Relaxed structures: ZnSe0.3125Te0.6875/ZnSe on ZnSe0.8125Te0.1875(001)

Each layer is strained to the substrate's lattice, and an alloy is one quasirandom cell.

Bulk ZnSe0.3125Te0.6875, strained in its (001) plane (5 Se, 11 Te and 16 Zn atoms), relaxed in r2SCAN+rVV10:
32
Lattice="8.1034 0 0 0 8.1034 0 0 0 12.3817" pbc="T T T"
Zn 4.048 4.046 0.813
Zn 8.094 4.062 0.788
Zn 0.098 8.09 0.884
Zn 3.95 8.101 0.89
Te 2.007 4.067 2.392
Te 6.086 4.071 2.401
Se 2.014 8.081 2.409
Te 6.085 8.086 2.409
Zn 1.941 1.94 3.866
Zn 2.022 6.155 3.949
Zn 6.174 2.04 3.983
Zn 6.08 6.066 4.06
Se 0.043 2.039 5.419
Te 4.022 2.038 5.418
Se 0.035 6.075 5.413
Se 4.017 6.061 5.413
Zn 0.019 0.002 6.788
Zn 0.088 4.065 6.861
Zn 4.052 8.007 6.867
Zn 3.955 4.141 6.956
Se 1.999 4.067 8.427
Te 6.096 4.067 8.442
Te 2.014 8.093 8.438
Te 6.104 8.092 8.42
Zn 2.022 2.122 9.93
Zn 2.013 5.985 9.947
Zn 6.074 2.01 10.035
Zn 6.093 6.098 10.057
Te 0.028 2.009 11.609
Te 4.016 2.012 11.606
Te 0.036 6.093 11.61
Te 4.02 6.085 11.607

Bulk ZnSe, strained in its (001) plane (ZnSe), relaxed in r2SCAN+rVV10:
{"group": "I-4m2", "cell": {"a": 4.052, "c": 5.546}, "sites": [["Se", "2d", 0, 0.5, 0.75], ["Zn", "2a", 0, 0, 0]]}

A superlattice of the two layers (33 Se, 15 Te and 48 Zn atoms), relaxed in r2SCAN:
96
Lattice="8.1034 0 0 0 8.1034 0 0 0 35.2118" pbc="T T T"
Zn 4.042 4.043 0.74
Zn 8.099 4.077 0.697
Zn 0.076 8.078 0.827
Zn 3.974 8.097 0.86
Te 2.001 4.073 2.324
Te 6.09 4.075 2.33
Se 2.008 8.078 2.342
Te 6.093 8.083 2.385
Zn 1.936 1.941 3.802
Zn 6.176 2.052 3.933
Zn 2.017 6.156 3.897
Zn 6.077 6.054 4.018
Se 0.044 2.042 5.371
Te 4.015 2.04 5.364
Se 0.033 6.074 5.372
Se 4.01 6.061 5.369
Zn 0.015 0.006 6.75
Zn 0.086 4.065 6.827
Zn 4.046 8.011 6.826
Zn 3.952 4.138 6.914
Se 1.998 4.066 8.391
Te 6.09 4.065 8.407
Te 2.009 8.091 8.403
Te 6.097 8.09 8.387
Zn 2.011 2.122 9.899
Zn 2.008 5.981 9.918
Zn 6.065 2.006 10.009
Zn 6.084 6.096 10.031
Te 0.022 2.016 11.588
Te 4.003 2.011 11.583
Te 0.031 6.082 11.587
Te 4.011 6.074 11.588
Zn 4.04 4.037 13.19
Zn 8.082 4.06 13.174
Zn 0.103 8.086 13.236
Zn 3.932 8.096 13.248
Te 6.081 8.083 14.742
Te 2 4.068 14.785
Te 6.075 4.071 14.794
Se 2.006 8.08 14.786
Zn 1.93 1.934 16.261
Zn 6.185 2.007 16.343
Zn 2.018 6.16 16.348
Zn 6.067 6.098 16.43
Se 0.025 2.004 17.809
Te 4.036 2.007 17.791
Se 0.011 6.099 17.792
Se 4.025 6.101 17.803
Zn 0.018 4.064 19.193
Zn 0.001 8.09 19.232
Zn 4.032 4.139 19.275
Zn 4.051 8.022 19.314
Se 6.099 4.074 20.615
Se 2.003 4.075 20.651
Se 2.004 8.085 20.666
Se 6.101 8.086 20.659
Zn 2.026 2.033 22.028
Zn 6.088 2.04 22.017
Zn 2.005 6.077 22.073
Zn 6.102 6.068 22.059
Se 0.002 2.032 23.426
Se 4.06 2.031 23.413
Se 4.058 6.077 23.431
Se 8.102 6.076 23.472
Zn 0.005 0.015 24.836
Zn 4.062 0.008 24.82
Zn 0.006 4.04 24.841
Zn 4.061 4.048 24.823
Se 2.038 0.005 26.223
Se 6.081 0.005 26.224
Se 2.038 4.049 26.222
Se 6.081 4.049 26.224
Zn 2.036 2.029 27.622
Zn 6.085 2.028 27.62
Zn 2.036 6.076 27.617
Zn 6.086 6.077 27.615
Se 0.006 2.031 29.014
Se 4.062 2.032 29.013
Se 0.006 6.073 29.012
Se 4.062 6.073 29.013
Zn 0.005 0 30.4
Zn 4.059 0.003 30.396
Zn 4.067 4.05 30.417
Zn 8.101 4.052 30.421
Se 2.035 0.003 31.783
Se 6.08 0.005 31.789
Se 2.035 4.047 31.803
Se 6.08 4.048 31.836
Zn 2.029 2.016 33.194
Zn 6.079 2.001 33.22
Zn 2.043 6.085 33.176
Zn 6.066 6.103 33.203
Se 0.015 1.995 34.604
Se 4.039 1.99 34.61
Se 0.016 6.112 34.558
Se 4.04 6.102 34.606
